Relaxed surfaces of Sr2InO3I (P4/nmm)

Miller indices refer to the conventional cell with roughly a = 4.2 Å, c = 17.0 Å. A slab's termination, or an adsorbate's site, needn't be the most stable one. Unless it was free, the lattice is the bulk crystal's, which may come from another functional.

A (001) slab (2 I, 2 In, 6 O and 4 Sr atoms), relaxed in r2SCAN+rVV10 with the first 6 atoms held:
14
Lattice="4.1542 0 0 0 4.1542 0 0 0 28.5635" pbc="T T F"
In 3.116 3.116 11.216
Sr 1.039 1.039 12.938
O 3.116 3.116 13.29
O 1.039 1.039 15.274
Sr 3.116 3.116 15.625
In 1.039 1.039 17.347
I 3.116 3.116 7.685
Sr 1.039 1.039 9.345
O 3.116 1.039 10.871
O 1.039 3.116 10.871
O 3.116 1.039 17.692
O 1.039 3.116 17.692
Sr 3.116 3.116 19.218
I 1.039 1.039 20.878
